Relaxed structures from a DFT study of Sn on C's site at the coherent twin boundary on (111) in C (Fd-3m)

They can include metastable forms and reference structures, such as a clean host or a free molecule. Learned potentials proposed many of the starting structures, and made any amorphous part.

A guest at one site (C431Sn), relaxed in r2SCAN:
432
Lattice="7.5515 -4.3599 0 0 8.7197 0 0 0 37.0507" pbc="T T T"
C 3.767 -2.175 1.469
C 6.289 -2.179 1.478
C 0 0 1.488
C 2.521 0.002 1.478
C 5.035 0 1.481
C 1.263 2.181 1.478
C 3.785 2.185 1.469
C 6.294 2.176 1.478
C 0 4.349 1.469
C 2.517 4.36 1.481
C 5.032 4.362 1.478
C 1.258 6.535 1.478
C 5.016 -2.896 1.974
C 1.261 -0.728 1.997
C 3.774 -0.724 1.993
C 6.292 -0.73 1.993
C 0 1.455 1.997
C 2.536 1.464 1.974
C 5.038 1.453 1.993
C 1.26 3.63 1.993
C 3.778 3.636 1.993
C 6.291 3.632 1.997
C 0 5.792 1.974
C 2.514 5.813 1.993
C 5.004 -2.889 3.494
C 1.269 -0.733 3.539
C 3.776 -0.721 3.538
C 6.288 -0.73 3.538
C 0 1.465 3.539
C 2.548 1.471 3.494
C 5.04 1.45 3.538
C 1.264 3.63 3.538
C 3.776 3.639 3.538
C 6.283 3.627 3.539
C 0 5.778 3.494
C 2.512 5.81 3.538
C 6.233 -3.599 4.012
C 1.319 0.761 4.012
C 0 7.197 4.012
C 2.52 -1.455 4.058
C 5.023 -1.444 4.051
C 3.79 0.732 4.051
C 6.291 0.711 4.051
C 0 2.91 4.058
C 2.529 2.916 4.051
C 5.032 2.905 4.058
C 1.262 5.071 4.051
C 3.762 5.091 4.051
C 6.019 -3.476 5.497
C 1.533 0.884 5.497
C 0 6.95 5.497
C 2.518 -1.454 5.607
C 5.002 -1.413 5.617
C 3.827 0.734 5.617
C 6.274 0.678 5.617
C 0 2.907 5.607
C 2.55 2.947 5.617
C 5.034 2.906 5.607
C 1.278 5.038 5.617
C 3.725 5.094 5.617
C 3.761 -2.172 6.134
C 6.233 -2.128 6.117
Sn 0 0 6.131
C 2.593 0.026 6.117
C 5.035 0 6.13
C 6.278 2.102 6.117
C 1.319 2.232 6.117
C 3.791 2.188 6.134
C 0 4.342 6.134
C 2.517 4.36 6.13
C 4.959 4.385 6.117
C 1.274 6.461 6.117
C 3.767 -2.175 7.688
C 6.281 -2.179 7.697
C 2.525 0.01 7.697
C 5.035 0 7.687
C 1.271 2.181 7.697
C 3.785 2.185 7.688
C 6.298 2.168 7.697
C 0 4.349 7.688
C 2.517 4.36 7.687
C 5.027 4.37 7.697
C 1.254 6.528 7.697
C 0 0 8.009
C 5.026 -2.902 8.214
C 3.776 -0.723 8.211
C 6.29 -0.729 8.211
C 2.526 1.458 8.214
C 5.038 1.451 8.211
C 1.262 3.631 8.211
C 3.776 3.637 8.211
C 0 5.803 8.214
C 2.514 5.811 8.211
C 1.276 -0.737 8.292
C 0 1.473 8.292
C 6.276 3.623 8.292
C 5.035 -2.907 9.79
C 1.286 -0.743 9.836
C 3.78 -0.727 9.786
C 6.292 -0.723 9.786
C 5.032 1.45 9.786
C 0 1.485 9.836
C 2.517 1.453 9.79
C 1.261 3.636 9.786
C 3.772 3.633 9.786
C 6.266 3.617 9.836
C 0 5.813 9.79
C 2.52 5.81 9.786
C 3.777 -2.181 10.303
C 6.288 -2.17 10.322
C 0 0 10.338
C 2.528 -0.001 10.322
C 5.035 0 10.303
C 1.264 2.189 10.322
C 3.775 2.179 10.303
C 6.287 2.171 10.322
C 0 4.361 10.303
C 2.517 4.36 10.303
C 5.024 4.359 10.322
C 1.265 6.53 10.322
C 3.776 -2.18 11.847
C 5.035 0 11.847
C 3.776 2.18 11.847
C 0 4.359 11.847
C 2.517 4.36 11.847
C 6.288 -2.176 11.855
C 0 0 11.861
C 2.524 0.002 11.855
C 1.264 2.184 11.855
C 6.292 2.173 11.855
C 5.028 4.362 11.855
C 1.26 6.532 11.855
C 6.29 -3.632 12.367
C 2.519 -1.454 12.363
C 5.032 -1.452 12.364
C 1.262 0.728 12.367
C 3.779 0.728 12.364
C 6.293 0.723 12.364
C 0 2.908 12.363
C 2.52 2.908 12.364
C 5.033 2.905 12.363
C 1.259 5.083 12.364
C 3.773 5.087 12.364
C 0 7.262 12.367
C 6.292 -3.633 13.902
C 2.518 -1.454 13.901
C 5.033 -1.453 13.902
C 1.26 0.727 13.902
C 3.778 0.727 13.902
C 6.293 0.724 13.902
C 0 2.907 13.901
C 2.519 2.907 13.902
C 5.034 2.906 13.901
C 1.259 5.084 13.902
C 3.774 5.087 13.902
C 0 7.264 13.902
C 5.033 -2.906 14.414
C 1.259 -0.727 14.414
C 3.776 -0.726 14.414
C 6.293 -0.727 14.414
C 0 1.453 14.414
C 2.519 1.454 14.414
C 5.035 1.453 14.414
C 1.259 3.632 14.414
C 3.776 3.633 14.414
C 6.293 3.633 14.414
C 0 5.811 14.414
C 2.517 5.813 14.414
C 5.034 -2.907 15.952
C 1.259 -0.727 15.951
C 3.776 -0.727 15.952
C 6.293 -0.727 15.952
C 0 1.453 15.951
C 2.518 1.453 15.952
C 5.035 1.453 15.952
C 1.259 3.633 15.952
C 3.776 3.633 15.952
C 6.293 3.633 15.951
C 0 5.812 15.952
C 2.517 5.813 15.952
C 3.776 -2.18 16.464
C 6.293 -2.18 16.464
C 0 0 16.463
C 2.517 0 16.464
C 5.035 0 16.464
C 1.259 2.18 16.464
C 3.776 2.18 16.464
C 6.293 2.179 16.464
C 0 4.359 16.464
C 2.517 4.36 16.464
C 5.035 4.36 16.464
C 1.259 6.539 16.464
C 3.776 -2.18 18.001
C 6.293 -2.18 18.001
C 0 0 18.001
C 2.517 0 18.001
C 5.035 0 18.001
C 1.259 2.18 18.001
C 3.776 2.18 18.001
C 6.293 2.18 18.001
C 0 4.359 18.001
C 2.517 4.36 18.001
C 5.035 4.36 18.001
C 1.259 6.539 18.001
C 6.293 -3.634 18.514
C 2.517 -1.454 18.514
C 5.035 -1.454 18.514
C 1.259 0.726 18.514
C 3.776 0.726 18.514
C 6.293 0.726 18.514
C 0 2.906 18.514
C 2.517 2.906 18.514
C 5.035 2.906 18.514
C 1.259 5.086 18.514
C 3.776 5.086 18.514
C 0 7.266 18.514
C 6.293 -3.634 20.051
C 2.517 -1.454 20.051
C 5.035 -1.454 20.051
C 1.259 0.726 20.051
C 3.776 0.726 20.051
C 6.293 0.726 20.051
C 0 2.906 20.051
C 2.517 2.906 20.051
C 5.035 2.906 20.051
C 1.259 5.086 20.051
C 3.776 5.086 20.051
C 0 7.266 20.051
C 5.035 -2.907 20.563
C 1.259 -0.727 20.563
C 3.776 -0.727 20.563
C 6.293 -0.727 20.563
C 0 1.453 20.563
C 2.517 1.453 20.563
C 5.035 1.453 20.563
C 1.259 3.633 20.563
C 3.776 3.633 20.563
C 6.293 3.633 20.563
C 0 5.813 20.563
C 2.517 5.813 20.563
C 5.035 -2.907 22.101
C 1.259 -0.727 22.101
C 3.776 -0.727 22.101
C 6.293 -0.727 22.101
C 0 1.453 22.101
C 2.517 1.453 22.101
C 5.035 1.453 22.101
C 1.259 3.633 22.101
C 3.776 3.633 22.101
C 6.293 3.633 22.101
C 0 5.813 22.101
C 2.517 5.813 22.101
C 3.776 -2.18 22.613
C 6.293 -2.18 22.613
C 0 0 22.613
C 2.517 0 22.613
C 5.035 0 22.613
C 1.259 2.18 22.613
C 3.776 2.18 22.613
C 6.293 2.18 22.613
C 0 4.36 22.613
C 2.517 4.36 22.613
C 5.035 4.36 22.613
C 1.259 6.539 22.613
C 3.776 -2.18 24.151
C 6.293 -2.18 24.151
C 0 0 24.151
C 2.517 0 24.151
C 5.035 0 24.151
C 1.259 2.18 24.151
C 3.776 2.18 24.151
C 6.293 2.18 24.151
C 0 4.36 24.151
C 2.517 4.36 24.151
C 5.035 4.36 24.151
C 1.259 6.539 24.151
C 6.293 -3.634 24.663
C 2.517 -1.454 24.663
C 5.035 -1.454 24.663
C 1.259 0.726 24.663
C 3.776 0.726 24.663
C 6.293 0.726 24.663
C 0 2.906 24.663
C 2.517 2.906 24.663
C 5.035 2.906 24.663
C 1.259 5.086 24.663
C 3.776 5.086 24.663
C 0 7.266 24.663
C 6.293 -3.634 26.199
C 2.517 -1.454 26.199
C 5.035 -1.454 26.199
C 1.259 0.726 26.199
C 3.776 0.726 26.199
C 6.293 0.726 26.199
C 0 2.906 26.199
C 2.517 2.906 26.199
C 5.035 2.906 26.199
C 1.259 5.086 26.199
C 3.776 5.086 26.199
C 0 7.266 26.199
C 5.035 -2.907 26.715
C 1.259 -0.727 26.715
C 3.776 -0.727 26.715
C 6.293 -0.727 26.715
C 0 1.453 26.715
C 2.517 1.453 26.715
C 5.035 1.453 26.715
C 1.259 3.633 26.715
C 3.776 3.633 26.715
C 6.293 3.633 26.715
C 0 5.813 26.715
C 2.517 5.813 26.715
C 5.035 -2.907 28.277
C 1.259 -0.727 28.277
C 3.776 -0.727 28.277
C 6.293 -0.727 28.277
C 0 1.453 28.277
C 2.517 1.453 28.277
C 5.035 1.453 28.277
C 1.259 3.633 28.277
C 3.776 3.633 28.277
C 6.293 3.633 28.277
C 0 5.813 28.277
C 2.517 5.813 28.277
C 6.293 -3.634 28.792
C 2.517 -1.454 28.793
C 5.035 -1.454 28.793
C 1.259 0.726 28.792
C 3.776 0.726 28.793
C 6.293 0.726 28.793
C 0 2.906 28.793
C 2.517 2.906 28.793
C 5.035 2.906 28.793
C 1.259 5.086 28.793
C 3.776 5.086 28.793
C 0 7.266 28.792
C 6.293 -3.634 30.329
C 2.517 -1.454 30.329
C 5.035 -1.454 30.329
C 1.259 0.726 30.329
C 3.776 0.726 30.329
C 6.293 0.726 30.329
C 0 2.906 30.329
C 2.517 2.906 30.329
C 5.035 2.906 30.329
C 1.259 5.086 30.329
C 3.776 5.086 30.329
C 0 7.266 30.329
C 3.776 -2.18 30.841
C 6.293 -2.18 30.841
C 0 0 30.841
C 2.517 0 30.841
C 5.035 0 30.841
C 1.259 2.18 30.841
C 3.776 2.18 30.841
C 6.293 2.18 30.841
C 0 4.36 30.841
C 2.517 4.36 30.841
C 5.035 4.36 30.841
C 1.259 6.539 30.841
C 3.776 -2.18 32.379
C 6.293 -2.18 32.379
C 0 0 32.378
C 2.517 0 32.379
C 5.035 0 32.378
C 1.259 2.179 32.379
C 3.776 2.18 32.379
C 6.293 2.18 32.379
C 0 4.36 32.379
C 2.517 4.36 32.378
C 5.035 4.36 32.379
C 1.259 6.54 32.379
C 5.035 -2.907 32.891
C 1.258 -0.727 32.891
C 3.776 -0.727 32.891
C 6.293 -0.727 32.891
C 0 1.453 32.891
C 2.517 1.453 32.891
C 5.035 1.453 32.891
C 1.259 3.633 32.891
C 3.776 3.633 32.891
C 6.294 3.633 32.891
C 0 5.813 32.891
C 2.517 5.813 32.891
C 5.035 -2.907 34.429
C 1.258 -0.727 34.428
C 3.776 -0.727 34.428
C 6.293 -0.727 34.428
C 0 1.452 34.428
C 2.517 1.453 34.429
C 5.035 1.453 34.428
C 1.259 3.633 34.428
C 3.776 3.633 34.428
C 6.294 3.633 34.428
C 0 5.813 34.429
C 2.517 5.813 34.428
C 6.294 -3.634 34.942
C 2.516 -1.453 34.939
C 5.034 -1.453 34.941
C 1.258 0.726 34.942
C 3.776 0.726 34.941
C 6.293 0.726 34.941
C 0 2.905 34.939
C 2.518 2.907 34.941
C 5.036 2.907 34.939
C 1.259 5.086 34.941
C 3.776 5.086 34.941
C 0 7.267 34.942
C 6.293 -3.634 36.481
C 2.516 -1.453 36.475
C 5.033 -1.453 36.478
C 1.259 0.726 36.481
C 3.777 0.727 36.478
C 6.293 0.725 36.478
C 0 2.904 36.475
C 2.519 2.907 36.478
C 5.036 2.907 36.475
C 1.259 5.085 36.478
C 3.775 5.087 36.478
C 0 7.266 36.481
C 3.771 -2.177 36.986
C 6.293 -2.18 36.991
C 0 0 36.996
C 2.518 0 36.991
C 5.035 0 36.992
C 1.259 2.18 36.991
C 3.781 2.183 36.986
C 6.293 2.179 36.991
C 0 4.353 36.986
C 2.517 4.36 36.992
C 5.034 4.36 36.991
C 1.259 6.539 36.991

A guest at one site (C431Sn), relaxed in r2SCAN:
432
Lattice="7.5515 -4.3599 0 0 8.7197 0 0 0 37.0507" pbc="T T T"
C 6.278 -2.172 1.46
C 2.525 -0.005 1.469
C 5.035 0.001 1.486
C 7.55 0 1.486
C 1.259 2.189 1.469
C 3.791 2.188 1.46
C 6.294 2.178 1.486
C 2.519 4.359 1.486
C 5.034 4.361 1.486
C 7.544 4.355 1.469
C 1.259 6.522 1.46
C 3.775 6.538 1.486
C 7.52 -2.889 1.954
C 3.78 -0.729 1.999
C 6.291 -0.725 1.998
C 2.549 1.471 1.954
C 5.037 1.454 1.998
C 1.259 3.637 1.999
C 3.778 3.634 1.998
C 6.289 3.63 1.999
C 0 5.81 1.998
C 2.518 5.81 1.998
C 5.032 5.814 1.998
C 1.259 7.956 1.954
C 7.53 -2.895 3.468
C 3.784 -0.732 3.55
C 2.539 1.465 3.468
C 1.259 3.642 3.55
C 6.285 3.628 3.55
C 1.259 7.967 3.468
C 6.295 -0.726 3.55
C 5.035 1.451 3.55
C 7.55 1.454 3.55
C 3.774 3.634 3.55
C 2.519 5.813 3.55
C 5.034 5.811 3.55
C 1.259 0.726 3.727
C 2.529 -1.457 4.063
C 5.043 -1.459 4.072
C 3.785 0.717 4.063
C 6.293 0.726 4.07
C 0.004 2.918 4.063
C 2.514 2.918 4.063
C 5.026 2.901 4.072
C 7.54 2.903 4.063
C 1.259 5.096 4.072
C 3.776 5.086 4.07
C 6.285 5.077 4.063
C 5.05 -1.462 5.627
C 7.536 -1.376 5.643
Sn 1.259 0.726 5.611
C 3.851 0.701 5.643
C 6.293 0.726 5.629
C 5.02 2.897 5.627
C 7.492 2.854 5.643
C 2.533 2.984 5.643
C 1.259 5.103 5.627
C 3.776 5.086 5.629
C 6.218 5.06 5.643
C 2.577 7.214 5.643
C 5.086 -0.008 6.143
C 7.533 0.048 6.143
C 6.261 2.139 6.143
C 2.536 4.407 6.143
C 4.983 4.352 6.143
C 3.808 6.499 6.143
C 6.292 -2.18 6.154
C 3.777 2.18 6.154
C 1.259 6.538 6.154
C 2.788 -0.157 6.26
C 1.259 2.492 6.26
C 7.281 4.203 6.26
C 6.29 -2.179 7.702
C 2.577 -0.035 7.744
C 5.049 -0.006 7.707
C 7.549 0.015 7.707
C 1.259 2.248 7.744
C 3.779 2.181 7.702
C 6.281 2.169 7.707
C 7.493 4.325 7.744
C 2.52 4.375 7.707
C 5.02 4.354 7.707
C 1.259 6.536 7.702
C 3.788 6.529 7.707
C 7.542 -2.901 8.222
C 6.299 -0.723 8.224
C 5.035 1.446 8.224
C 2.527 1.459 8.222
C 7.545 1.456 8.224
C 3.77 3.636 8.224
C 2.524 5.816 8.224
C 5.034 5.806 8.224
C 1.259 7.981 8.222
C 3.807 -0.745 8.267
C 6.263 3.615 8.267
C 1.259 3.668 8.267
C 7.549 -2.906 9.789
C 3.794 -0.737 9.81
C 6.298 -0.727 9.793
C 5.033 1.448 9.793
C 2.52 1.454 9.789
C 7.549 1.456 9.793
C 3.771 3.633 9.793
C 6.276 3.623 9.81
C 1.259 3.653 9.81
C 2.52 5.816 9.793
C 5.036 5.808 9.793
C 1.259 7.99 9.789
C 6.294 -2.181 10.307
C 2.521 -0.003 10.306
C 5.041 -0.002 10.317
C 7.55 0.006 10.317
C 1.259 2.183 10.306
C 3.775 2.179 10.307
C 6.288 2.175 10.317
C 2.519 4.366 10.317
C 5.028 4.357 10.317
C 7.548 4.357 10.306
C 1.259 6.54 10.307
C 3.781 6.535 10.317
C 6.294 -2.181 11.846
C 0 -0.001 11.845
C 2.518 -0.001 11.845
C 1.259 2.18 11.845
C 3.776 2.179 11.846
C 1.259 6.54 11.846
C 5.038 0 11.851
C 7.55 0.002 11.851
C 6.292 2.176 11.851
C 2.519 4.362 11.851
C 5.031 4.36 11.851
C 3.777 6.536 11.851
C 6.293 -3.634 12.359
C 2.518 -1.454 12.359
C 5.036 -1.454 12.361
C 1.259 0.726 12.357
C 3.776 0.726 12.359
C 6.293 0.726 12.366
C 0 2.906 12.359
C 2.517 2.906 12.359
C 5.033 2.905 12.361
C 1.259 5.087 12.361
C 3.776 5.086 12.366
C 0 7.266 12.359
C 6.293 -3.634 13.897
C 2.517 -1.454 13.897
C 5.035 -1.454 13.899
C 1.259 0.726 13.896
C 3.776 0.726 13.897
C 6.293 0.726 13.901
C 0 2.906 13.897
C 2.517 2.906 13.897
C 5.034 2.906 13.898
C 1.259 5.087 13.899
C 3.776 5.086 13.901
C 0 7.266 13.897
C 5.035 -2.907 14.411
C 1.259 -0.727 14.409
C 3.776 -0.727 14.41
C 6.293 -0.727 14.411
C 0 1.453 14.409
C 2.517 1.453 14.409
C 5.034 1.453 14.411
C 1.259 3.633 14.41
C 3.776 3.632 14.411
C 6.293 3.633 14.41
C 0 5.813 14.411
C 2.517 5.813 14.411
C 5.035 -2.907 15.948
C 1.259 -0.727 15.947
C 3.776 -0.727 15.948
C 6.293 -0.727 15.948
C 0 1.453 15.947
C 2.517 1.453 15.947
C 5.034 1.453 15.948
C 1.259 3.633 15.948
C 3.776 3.632 15.948
C 6.293 3.633 15.948
C 0 5.813 15.948
C 2.517 5.813 15.948
C 3.776 -2.18 16.46
C 6.293 -2.181 16.46
C 0 0 16.46
C 2.517 0 16.46
C 5.035 -0.001 16.46
C 1.259 2.179 16.46
C 3.776 2.179 16.46
C 6.293 2.179 16.46
C 0 4.359 16.46
C 2.517 4.359 16.46
C 5.035 4.359 16.46
C 1.259 6.54 16.46
C 3.776 -2.18 17.998
C 6.293 -2.181 17.998
C 0 -0.001 17.998
C 2.517 -0.001 17.998
C 5.035 -0.001 17.998
C 1.259 2.179 17.998
C 3.776 2.179 17.998
C 6.293 2.179 17.998
C 0 4.359 17.998
C 2.517 4.359 17.998
C 5.035 4.359 17.998
C 1.259 6.539 17.998
C 6.293 -3.634 18.51
C 2.517 -1.454 18.51
C 5.035 -1.454 18.51
C 1.259 0.726 18.51
C 3.776 0.726 18.51
C 6.293 0.726 18.51
C 0 2.906 18.51
C 2.517 2.906 18.51
C 5.035 2.906 18.51
C 1.259 5.086 18.51
C 3.776 5.086 18.51
C 0 7.266 18.51
C 6.293 -3.634 20.048
C 2.517 -1.454 20.048
C 5.035 -1.454 20.048
C 1.259 0.726 20.048
C 3.776 0.726 20.048
C 6.293 0.726 20.048
C 0 2.906 20.048
C 2.517 2.906 20.048
C 5.035 2.906 20.048
C 1.259 5.086 20.048
C 3.776 5.086 20.048
C 0 7.266 20.048
C 5.035 -2.907 20.56
C 1.259 -0.727 20.56
C 3.776 -0.727 20.56
C 6.293 -0.727 20.56
C 0 1.453 20.56
C 2.517 1.453 20.56
C 5.035 1.453 20.56
C 1.259 3.633 20.56
C 3.776 3.633 20.56
C 6.293 3.633 20.56
C 0 5.813 20.56
C 2.517 5.813 20.56
C 5.035 -2.907 22.098
C 1.259 -0.727 22.098
C 3.776 -0.727 22.098
C 6.293 -0.727 22.098
C 0 1.453 22.098
C 2.517 1.453 22.098
C 5.035 1.453 22.098
C 1.259 3.633 22.098
C 3.776 3.633 22.098
C 6.293 3.633 22.098
C 0 5.813 22.098
C 2.517 5.813 22.098
C 3.776 -2.18 22.61
C 6.293 -2.18 22.61
C 0 -0.001 22.61
C 2.517 -0.001 22.61
C 5.035 -0.001 22.61
C 1.259 2.179 22.61
C 3.776 2.179 22.61
C 6.293 2.179 22.61
C 0 4.359 22.61
C 2.517 4.359 22.61
C 5.035 4.359 22.61
C 1.259 6.539 22.61
C 3.776 -2.18 24.147
C 6.293 -2.18 24.147
C 0 -0.001 24.147
C 2.517 -0.001 24.147
C 5.035 -0.001 24.147
C 1.259 2.179 24.147
C 3.776 2.179 24.147
C 6.293 2.179 24.147
C 0 4.359 24.147
C 2.517 4.359 24.147
C 5.035 4.359 24.147
C 1.259 6.539 24.147
C 6.293 -3.634 24.66
C 2.517 -1.454 24.66
C 5.035 -1.454 24.66
C 1.259 0.726 24.66
C 3.776 0.726 24.66
C 6.293 0.726 24.66
C 0 2.906 24.66
C 2.517 2.906 24.66
C 5.035 2.906 24.66
C 1.259 5.086 24.66
C 3.776 5.086 24.66
C 0 7.266 24.66
C 6.293 -3.634 26.196
C 2.517 -1.454 26.196
C 5.035 -1.454 26.196
C 1.259 0.726 26.196
C 3.776 0.726 26.196
C 6.293 0.726 26.196
C 0 2.906 26.196
C 2.517 2.906 26.196
C 5.035 2.906 26.196
C 1.259 5.086 26.196
C 3.776 5.086 26.196
C 0 7.266 26.196
C 5.035 -2.907 26.712
C 1.259 -0.727 26.712
C 3.776 -0.727 26.712
C 6.293 -0.727 26.712
C 0 1.453 26.712
C 2.517 1.453 26.712
C 5.035 1.453 26.712
C 1.259 3.633 26.712
C 3.776 3.633 26.712
C 6.293 3.633 26.712
C 0 5.813 26.712
C 2.517 5.813 26.712
C 5.035 -2.907 28.274
C 1.259 -0.727 28.274
C 3.776 -0.727 28.274
C 6.293 -0.727 28.274
C 0 1.453 28.274
C 2.517 1.453 28.274
C 5.035 1.453 28.274
C 1.259 3.633 28.274
C 3.776 3.633 28.274
C 6.293 3.633 28.274
C 0 5.813 28.274
C 2.517 5.813 28.274
C 6.293 -3.634 28.79
C 2.517 -1.454 28.79
C 5.035 -1.454 28.79
C 1.259 0.726 28.79
C 3.776 0.726 28.79
C 6.293 0.726 28.79
C 0 2.906 28.79
C 2.517 2.906 28.79
C 5.035 2.906 28.79
C 1.259 5.086 28.79
C 3.776 5.086 28.79
C 0 7.266 28.79
C 6.293 -3.634 30.326
C 2.517 -1.454 30.326
C 5.035 -1.454 30.326
C 1.259 0.726 30.326
C 3.776 0.726 30.326
C 6.293 0.726 30.326
C 0 2.906 30.326
C 2.517 2.906 30.326
C 5.035 2.906 30.326
C 1.259 5.086 30.326
C 3.776 5.086 30.326
C 0 7.266 30.326
C 3.776 -2.18 30.838
C 6.293 -2.18 30.839
C 0 0 30.838
C 2.517 0 30.838
C 5.035 0 30.838
C 1.259 2.179 30.838
C 3.776 2.179 30.839
C 6.293 2.179 30.838
C 0 4.359 30.838
C 2.517 4.359 30.838
C 5.035 4.359 30.838
C 1.259 6.539 30.839
C 3.776 -2.18 32.376
C 6.293 -2.18 32.376
C 0 0 32.376
C 2.517 0 32.376
C 5.034 0 32.376
C 1.259 2.179 32.376
C 3.776 2.18 32.376
C 6.293 2.179 32.376
C 0 4.359 32.376
C 2.518 4.359 32.376
C 5.035 4.36 32.376
C 1.259 6.539 32.376
C 5.034 -2.907 32.888
C 1.259 -0.727 32.889
C 3.775 -0.727 32.887
C 6.293 -0.727 32.888
C 0 1.453 32.889
C 2.517 1.453 32.889
C 5.035 1.453 32.888
C 1.259 3.632 32.887
C 3.776 3.633 32.888
C 6.294 3.633 32.887
C 0 5.812 32.888
C 2.517 5.812 32.888
C 5.034 -2.907 34.426
C 3.775 -0.727 34.424
C 6.292 -0.727 34.426
C 0 1.453 34.427
C 2.518 1.453 34.427
C 5.036 1.453 34.426
C 1.259 3.632 34.424
C 3.777 3.633 34.426
C 6.294 3.633 34.424
C 0 5.811 34.426
C 2.517 5.811 34.426
C 1.259 7.992 34.427
C 5.032 -1.452 34.937
C 1.259 0.726 34.94
C 3.777 0.726 34.938
C 6.293 0.726 34.94
C -0.001 2.907 34.938
C 2.518 2.907 34.938
C 5.037 2.908 34.937
C 1.259 5.083 34.937
C 3.776 5.086 34.94
C 6.292 5.086 34.938
C 0 7.265 34.938
C 2.518 7.265 34.938
C 5.03 -1.451 36.473
C 7.549 -1.452 36.475
C 1.259 0.726 36.478
C 3.779 0.727 36.475
C 6.293 0.726 36.48
C 2.52 2.908 36.475
C 5.039 2.908 36.473
C 1.259 5.081 36.473
C 3.776 5.086 36.48
C 6.29 5.087 36.475
C 0 7.263 36.475
C 2.518 7.263 36.475
C 6.284 -2.175 36.981
C 2.521 -0.003 36.986
C 5.035 0 36.992
C 1.259 2.184 36.986
C 3.786 2.185 36.981
C 6.294 2.179 36.992
C 0 4.359 36.992
C 2.518 4.359 36.992
C 5.035 4.36 36.992
C 7.548 4.357 36.986
C 1.259 6.528 36.981
C 3.775 6.539 36.992
